Relaxed structures from a DFT study of SiMe3(OH) adsorbed on Ru(0001), with a full layer of H in fcc hollows

They can include metastable forms and reference structures, such as a clean host or a free molecule. Learned potentials proposed many of the starting structures, and made any amorphous part.

A slab (C3H26ORu64Si), relaxed in r2SCAN+rVV10 with the first 32 atoms held:
95
Lattice="10.788 0 0 -5.394 9.3427 0 0 0 28" pbc="T T F"
Ru 0 1.557 5
Ru 2.697 1.557 5
Ru 5.394 1.557 5
Ru 8.091 1.557 5
Ru -1.349 3.893 5
Ru 1.349 3.893 5
Ru 4.045 3.893 5
Ru 6.743 3.893 5
Ru -2.697 6.229 5
Ru 0 6.229 5
Ru 2.697 6.229 5
Ru 5.394 6.229 5
Ru -4.045 8.564 5
Ru -1.349 8.564 5
Ru 1.349 8.564 5
Ru 4.045 8.564 5
Ru 1.349 0.779 7.126
Ru 4.045 0.779 7.126
Ru 6.743 0.779 7.126
Ru 9.44 0.779 7.126
Ru 0 3.114 7.126
Ru 2.697 3.114 7.126
Ru 5.394 3.114 7.126
Ru 8.091 3.114 7.126
Ru -1.349 5.45 7.126
Ru 1.349 5.45 7.126
Ru 4.045 5.45 7.126
Ru 6.743 5.45 7.126
Ru -2.697 7.786 7.126
Ru 0 7.786 7.126
Ru 2.697 7.786 7.126
Ru 5.394 7.786 7.126
Ru 0.006 1.554 9.237
Ru 2.701 1.554 9.236
Ru 5.399 1.556 9.23
Ru 8.096 1.555 9.23
Ru -1.344 3.89 9.229
Ru 1.354 3.891 9.233
Ru 4.051 3.889 9.229
Ru 6.747 3.89 9.235
Ru -2.693 6.225 9.23
Ru 0.005 6.225 9.232
Ru 2.703 6.225 9.232
Ru 5.4 6.226 9.23
Ru -4.04 8.563 9.236
Ru -1.343 8.561 9.232
Ru 1.353 8.562 9.232
Ru 4.051 8.561 9.233
Ru 1.354 0.776 11.341
Ru 4.053 0.775 11.339
Ru 6.75 0.776 11.335
Ru 9.448 0.774 11.337
Ru 0.008 3.111 11.337
Ru 2.704 3.111 11.338
Ru 5.401 3.11 11.337
Ru 8.1 3.11 11.337
Ru -1.342 5.445 11.336
Ru 1.356 5.446 11.337
Ru 4.053 5.445 11.336
Ru 6.75 5.446 11.337
Ru -2.689 7.78 11.337
Ru 0.008 7.781 11.336
Ru 2.704 7.781 11.337
Ru 5.401 7.782 11.337
H -1.331 2.33 12.373
H 4.047 2.319 12.378
H 6.755 2.33 12.374
H 1.355 2.377 12.361
H -2.688 4.664 12.374
H 0.009 4.667 12.373
H 2.709 4.667 12.374
H 5.404 4.667 12.374
H -4.029 7.008 12.37
H -1.338 6.999 12.373
H 1.359 7.003 12.374
H 4.051 6.998 12.37
H -2.65 9.315 12.361
H 0.01 9.34 12.373
H 2.7 9.334 12.368
H 5.374 9.319 12.364
H 9.236 0.739 14.504
H 2.428 0.796 14.528
H 5.446 7.524 14.503
O 1.497 1.027 14.561
H -3.858 7.359 15.441
C 9.65 1.019 15.476
H -1.103 2.11 15.52
C 5.921 7.781 15.454
Si 0.553 0.286 15.715
H 8.956 0.671 16.245
H 5.364 7.278 16.249
C 1.228 0.674 17.411
H 2.24 0.28 17.538
H 1.267 1.752 17.581
H 0.607 0.233 18.195

A slab (C3H26ORu64Si), relaxed in r2SCAN+rVV10 with the first 32 atoms held:
95
Lattice="10.788 0 0 -5.394 9.3427 0 0 0 28" pbc="T T F"
Ru 0 1.557 5
Ru 2.697 1.557 5
Ru 5.394 1.557 5
Ru 8.091 1.557 5
Ru -1.349 3.893 5
Ru 1.349 3.893 5
Ru 4.045 3.893 5
Ru 6.743 3.893 5
Ru -2.697 6.229 5
Ru 0 6.229 5
Ru 2.697 6.229 5
Ru 5.394 6.229 5
Ru -4.045 8.564 5
Ru -1.349 8.564 5
Ru 1.349 8.564 5
Ru 4.045 8.564 5
Ru 1.349 0.779 7.126
Ru 4.045 0.779 7.126
Ru 6.743 0.779 7.126
Ru 9.44 0.779 7.126
Ru 0 3.114 7.126
Ru 2.697 3.114 7.126
Ru 5.394 3.114 7.126
Ru 8.091 3.114 7.126
Ru -1.349 5.45 7.126
Ru 1.349 5.45 7.126
Ru 4.045 5.45 7.126
Ru 6.743 5.45 7.126
Ru -2.697 7.786 7.126
Ru 0 7.786 7.126
Ru 2.697 7.786 7.126
Ru 5.394 7.786 7.126
Ru 0.005 1.554 9.233
Ru 2.702 1.554 9.232
Ru 5.399 1.554 9.231
Ru 8.096 1.554 9.232
Ru -1.343 3.89 9.233
Ru 1.353 3.89 9.233
Ru 4.051 3.89 9.231
Ru 6.748 3.89 9.232
Ru -2.692 6.226 9.233
Ru 0.005 6.226 9.23
Ru 2.702 6.226 9.232
Ru 5.399 6.226 9.232
Ru -4.04 8.561 9.233
Ru -1.344 8.561 9.233
Ru 1.354 8.561 9.232
Ru 4.051 8.562 9.233
Ru 1.357 0.775 11.338
Ru 4.052 0.774 11.336
Ru 6.752 0.771 11.335
Ru 9.447 0.775 11.338
Ru 0.008 3.11 11.338
Ru 2.704 3.109 11.336
Ru 5.402 3.11 11.337
Ru 8.1 3.109 11.337
Ru -1.338 5.447 11.335
Ru 1.355 5.446 11.337
Ru 4.052 5.448 11.335
Ru 6.75 5.447 11.338
Ru -2.689 7.781 11.338
Ru 0.008 7.78 11.337
Ru 2.705 7.781 11.338
Ru 5.402 7.78 11.338
H -1.34 2.332 12.376
H 1.36 2.331 12.375
H 4.059 2.332 12.369
H 6.75 2.326 12.367
H -2.679 4.669 12.365
H 0.012 4.666 12.374
H 2.702 4.668 12.366
H 5.399 4.663 12.369
H -4.035 7 12.376
H -1.337 7.002 12.374
H 1.359 7.001 12.374
H 4.055 7.001 12.376
H -5.384 9.337 12.373
H -2.685 9.337 12.375
H 0.01 9.33 12.365
H 2.707 9.336 12.375
H 6.794 3.897 14.017
H 5.231 1.24 14.488
H 3.718 3.839 14.505
O 6.89 3.94 14.972
C 5.572 1.412 15.514
C 4.044 4.044 15.528
H 6.539 0.917 15.63
H 4.095 5.129 15.65
Si 5.694 3.24 15.883
H 4.859 0.919 16.179
H 3.267 3.667 16.198
C 6.217 3.528 17.643
H 7.189 3.069 17.838
H 6.304 4.595 17.856
H 5.498 3.103 18.346

A slab (C3H26ORu64Si), relaxed in r2SCAN+rVV10 with the first 32 atoms held:
95
Lattice="10.788 0 0 -5.394 9.3427 0 0 0 28" pbc="T T F"
Ru 0 1.557 5
Ru 2.697 1.557 5
Ru 5.394 1.557 5
Ru 8.091 1.557 5
Ru -1.349 3.893 5
Ru 1.349 3.893 5
Ru 4.045 3.893 5
Ru 6.743 3.893 5
Ru -2.697 6.229 5
Ru 0 6.229 5
Ru 2.697 6.229 5
Ru 5.394 6.229 5
Ru -4.045 8.564 5
Ru -1.349 8.564 5
Ru 1.349 8.564 5
Ru 4.045 8.564 5
Ru 1.349 0.779 7.126
Ru 4.045 0.779 7.126
Ru 6.743 0.779 7.126
Ru 9.44 0.779 7.126
Ru 0 3.114 7.126
Ru 2.697 3.114 7.126
Ru 5.394 3.114 7.126
Ru 8.091 3.114 7.126
Ru -1.349 5.45 7.126
Ru 1.349 5.45 7.126
Ru 4.045 5.45 7.126
Ru 6.743 5.45 7.126
Ru -2.697 7.786 7.126
Ru 0 7.786 7.126
Ru 2.697 7.786 7.126
Ru 5.394 7.786 7.126
Ru 0.005 1.555 9.232
Ru 2.702 1.555 9.232
Ru 5.399 1.554 9.231
Ru 8.096 1.555 9.233
Ru -1.344 3.89 9.232
Ru 1.353 3.89 9.231
Ru 4.051 3.89 9.233
Ru 6.747 3.89 9.233
Ru -2.692 6.226 9.233
Ru 0.005 6.226 9.232
Ru 2.702 6.226 9.232
Ru 5.399 6.226 9.233
Ru -4.04 8.561 9.233
Ru -1.343 8.561 9.231
Ru 1.354 8.562 9.232
Ru 4.051 8.562 9.233
Ru 1.355 0.775 11.338
Ru 4.051 0.776 11.334
Ru 6.751 0.775 11.338
Ru 9.45 0.775 11.336
Ru 0.008 3.11 11.337
Ru 2.704 3.111 11.337
Ru 5.402 3.111 11.337
Ru 8.098 3.11 11.338
Ru -1.341 5.446 11.338
Ru 1.356 5.443 11.336
Ru 4.053 5.446 11.338
Ru 6.75 5.446 11.338
Ru -2.69 7.78 11.337
Ru 0.007 7.78 11.337
Ru 2.706 7.78 11.337
Ru 5.402 7.781 11.338
H 2.704 -0.001 12.368
H -1.338 2.331 12.373
H 1.358 2.33 12.373
H 4.05 2.33 12.367
H 6.757 2.328 12.372
H -2.686 4.665 12.375
H 0.009 4.665 12.373
H 2.707 4.665 12.374
H 5.404 4.665 12.375
H -4.035 7.002 12.375
H -1.334 6.998 12.371
H 1.357 6.995 12.367
H 4.054 7.002 12.376
H -5.383 9.337 12.374
H 0.005 9.339 12.367
H 2.713 9.341 12.368
H 1.396 8.511 14.031
H 5.227 1.821 14.496
H -1.67 8.529 14.497
O 1.491 8.473 14.987
C 5.547 1.646 15.527
C -1.356 8.342 15.527
H 6.509 2.147 15.665
H -1.298 7.259 15.666
Si 0.284 9.161 15.893
H 4.818 2.133 16.181
H -2.145 8.723 16.181
C 0.796 8.87 17.655
H 0.887 7.801 17.862
H 1.764 9.332 17.861
H 0.069 9.287 18.355

A slab (C3H26ORu64Si), relaxed in rev-vdW-DF2 with the first 32 atoms held:
95
Lattice="10.8452 0 0 -5.4226 9.3922 0 0 0 28.1484" pbc="T T F"
Ru 0 1.565 5.027
Ru 2.711 1.565 5.027
Ru 5.423 1.565 5.027
Ru 8.134 1.565 5.027
Ru -1.356 3.914 5.027
Ru 1.356 3.914 5.027
Ru 4.066 3.914 5.027
Ru 6.779 3.914 5.027
Ru -2.711 6.262 5.027
Ru 0 6.262 5.027
Ru 2.711 6.262 5.027
Ru 5.423 6.262 5.027
Ru -4.066 8.609 5.027
Ru -1.356 8.609 5.027
Ru 1.356 8.609 5.027
Ru 4.066 8.609 5.027
Ru 1.356 0.783 7.164
Ru 4.066 0.783 7.164
Ru 6.779 0.783 7.164
Ru 9.49 0.783 7.164
Ru 0 3.131 7.164
Ru 2.711 3.131 7.164
Ru 5.423 3.131 7.164
Ru 8.134 3.131 7.164
Ru -1.356 5.479 7.164
Ru 1.356 5.479 7.164
Ru 4.066 5.479 7.164
Ru 6.779 5.479 7.164
Ru -2.711 7.827 7.164
Ru 0 7.827 7.164
Ru 2.711 7.827 7.164
Ru 5.423 7.827 7.164
Ru 0.006 1.562 9.283
Ru 2.715 1.562 9.284
Ru 5.428 1.563 9.279
Ru 8.139 1.563 9.278
Ru -1.351 3.91 9.278
Ru 1.36 3.911 9.281
Ru 4.073 3.91 9.277
Ru 6.784 3.911 9.283
Ru -2.707 6.259 9.28
Ru 0.004 6.258 9.28
Ru 2.716 6.259 9.281
Ru 5.429 6.258 9.278
Ru -4.062 8.608 9.284
Ru -1.351 8.607 9.281
Ru 1.361 8.607 9.28
Ru 4.072 8.607 9.281
Ru 1.364 0.778 11.399
Ru 4.072 0.778 11.395
Ru 6.785 0.779 11.395
Ru 9.497 0.778 11.398
Ru 0.008 3.127 11.397
Ru 2.719 3.127 11.393
Ru 5.429 3.127 11.396
Ru 8.141 3.126 11.395
Ru -1.349 5.475 11.395
Ru 1.362 5.477 11.395
Ru 4.075 5.475 11.394
Ru 6.784 5.477 11.396
Ru -2.705 7.824 11.397
Ru 0.007 7.822 11.395
Ru 2.718 7.822 11.396
Ru 5.43 7.821 11.395
H -1.337 2.338 12.446
H 4.072 2.34 12.439
H 6.786 2.344 12.441
H 1.365 2.379 12.43
H -2.703 4.691 12.44
H 0.01 4.689 12.442
H 2.721 4.696 12.434
H 5.431 4.689 12.442
H -4.057 7.047 12.444
H -1.346 7.039 12.442
H 1.364 7.038 12.442
H 4.075 7.036 12.44
H -2.682 9.372 12.436
H 0.013 9.386 12.437
H 2.722 9.389 12.441
H 5.4 9.367 12.429
H 4.169 0.616 14.615
H 0.241 1.307 14.605
H 2.978 3.422 14.6
O 1.09 0.846 14.695
C 3.709 0.399 15.591
C 2.505 3.246 15.579
H 1.579 3.842 15.613
H -1.943 8.715 15.622
Si 2.166 1.421 15.849
H 4.457 0.61 16.37
H 3.181 3.641 16.354
C 1.452 1.155 17.563
H 1.228 0.092 17.736
H 0.519 1.722 17.701
H 2.157 1.484 18.342

A slab (C3H26ORu64Si), relaxed in vdW-DF2 with the first 32 atoms held:
95
Lattice="11.1785 0 0 -5.5893 9.6809 0 0 0 29.0136" pbc="T T F"
Ru 0 1.613 5.181
Ru 2.795 1.613 5.181
Ru 5.589 1.613 5.181
Ru 8.384 1.613 5.181
Ru -1.398 4.034 5.181
Ru 1.398 4.034 5.181
Ru 4.191 4.034 5.181
Ru 6.987 4.034 5.181
Ru -2.795 6.455 5.181
Ru 0 6.455 5.181
Ru 2.795 6.455 5.181
Ru 5.589 6.455 5.181
Ru -4.191 8.874 5.181
Ru -1.398 8.874 5.181
Ru 1.398 8.874 5.181
Ru 4.191 8.874 5.181
Ru 1.398 0.807 7.384
Ru 4.191 0.807 7.384
Ru 6.987 0.807 7.384
Ru 9.782 0.807 7.384
Ru 0 3.227 7.384
Ru 2.795 3.227 7.384
Ru 5.589 3.227 7.384
Ru 8.384 3.227 7.384
Ru -1.398 5.647 7.384
Ru 1.398 5.647 7.384
Ru 4.191 5.647 7.384
Ru 6.987 5.647 7.384
Ru -2.795 8.068 7.384
Ru 0 8.068 7.384
Ru 2.795 8.068 7.384
Ru 5.589 8.068 7.384
Ru 0.006 1.61 9.568
Ru 2.799 1.61 9.568
Ru 5.595 1.611 9.565
Ru 8.389 1.611 9.563
Ru -1.393 4.031 9.563
Ru 1.402 4.031 9.566
Ru 4.199 4.031 9.562
Ru 6.992 4.031 9.569
Ru -2.79 6.451 9.566
Ru 0.005 6.451 9.565
Ru 2.8 6.451 9.566
Ru 5.596 6.451 9.563
Ru -4.186 8.872 9.569
Ru -1.392 8.871 9.567
Ru 1.403 8.872 9.566
Ru 4.197 8.871 9.567
Ru 1.405 0.803 11.747
Ru 4.197 0.803 11.747
Ru 6.993 0.804 11.746
Ru 9.787 0.803 11.749
Ru 0.006 3.225 11.747
Ru 2.802 3.224 11.742
Ru 5.594 3.224 11.747
Ru 8.392 3.223 11.746
Ru -1.391 5.644 11.746
Ru 1.403 5.646 11.746
Ru 4.199 5.644 11.745
Ru 6.992 5.646 11.748
Ru -2.789 8.065 11.749
Ru 0.007 8.064 11.747
Ru 2.8 8.063 11.747
Ru 5.596 8.062 11.747
H -1.382 2.411 12.777
H 1.403 2.448 12.753
H 4.193 2.416 12.77
H 6.991 2.419 12.769
H -2.789 4.837 12.768
H 0.007 4.835 12.772
H 2.802 4.841 12.761
H 5.595 4.836 12.77
H -4.185 7.263 12.773
H -1.391 7.257 12.77
H 1.403 7.257 12.771
H 4.197 7.254 12.769
H -2.77 9.666 12.765
H 0.008 9.677 12.768
H 2.802 9.68 12.77
H 5.566 9.663 12.757
H 2.732 3.695 15.033
H 4.192 0.978 15.108
H 0.202 1.224 15.118
O 1.113 0.909 15.193
C 2.265 3.499 16.001
H 1.283 3.984 15.999
C 3.78 0.781 16.102
H -1.911 9.379 16.212
Si 2.123 1.643 16.333
H 4.51 1.129 16.839
H 2.871 3.988 16.77
C 1.438 1.363 18.071
H 0.454 1.827 18.191
H 1.332 0.297 18.287
H 2.098 1.795 18.83
